Cubic CsVCl6 from first principles

CsVCl6 was modelled from KVCl6 (F-43m; itself a constructed crystal) by replacing K by Cs.

VASP relaxed the cell in HSE06, with PBE PAW potentials (Cl, V_sv, Cs_sv), a 500 eV cutoff, Gaussian smearing of 0.02 eV, 25% exact exchange screened at 0.2 1/Å, and energies, forces and stresses corrected to twice the k-points along each axis by r2SCAN's change. A copy was also relaxed with r2SCAN (VASP) and the machine-learned potential MACE-MPA-0.

Computing times, on virtual CPUs of a shared Intel Xeon server
Method | k-points | One run
HSE06 (VASP) | 3×3×3 | not given
r2SCAN (VASP) | 5×5×5 | not given
MS2 (GPAW) | 5×5×5 | 5.3 min on 2 CPUs
HSE12 (VASP) | 3×3×3 | not given
MACE-MPA-0 | n/a | under 1 s on 1 CPU
One run is the wall time to compute the 8-atom cell from scratch, at fixed geometry with those k-points, plus any analysis of its bands, orbitals and charges, which differs between methods. Semilocal runs correct the energies, forces and stresses of HSE06 (VASP) for a coarse k-mesh, and a single run's time leaves them out.

The crystal is cubic (F-43m). Its primitive cell in fractional coordinates:
a, b, c = 7.362, 7.362, 7.362 Å; α, β, γ = 60°, 60°, 60°
Cl 0.9659 0.5341 0.5341
Cl 0.9659 0.9659 0.5341
Cl 0.5341 0.9659 0.9659
Cl 0.5341 0.5341 0.9659
Cl 0.5341 0.9659 0.5341
Cl 0.9659 0.5341 0.9659
Cs 0 0 0
V 0.75 0.75 0.75

V has 6 Cl at 2.25 Å.

Property | HSE06 | r2SCAN | MACE-MPA-0
Band gap (eV) | 2.18 | 1.14 | n/a
Formation energy (eV/atom) | −1.331 | −1.491 | −1.411
Volume per atom (Å³) | 35.27 | 32.68 | 39.62
Bulk modulus (GPa) | n/a | n/a | 2
Shear modulus (GPa) | n/a | n/a | 1
Debye temperature from elasticity (K) | n/a | n/a | 51

In HSE06 the gap is nearly direct; the valence edge is mainly Cl p. In GPAW, PBEsol gives a volume per atom of 30.81 Å³ (while in VASP it gives 31.44 Å³). PBEsol in the program VASP disagrees on the Debye temperature from elasticity, giving 93 K.

At 0 K, PBEsol in the program VASP finds no imaginary vibration at the zone centre.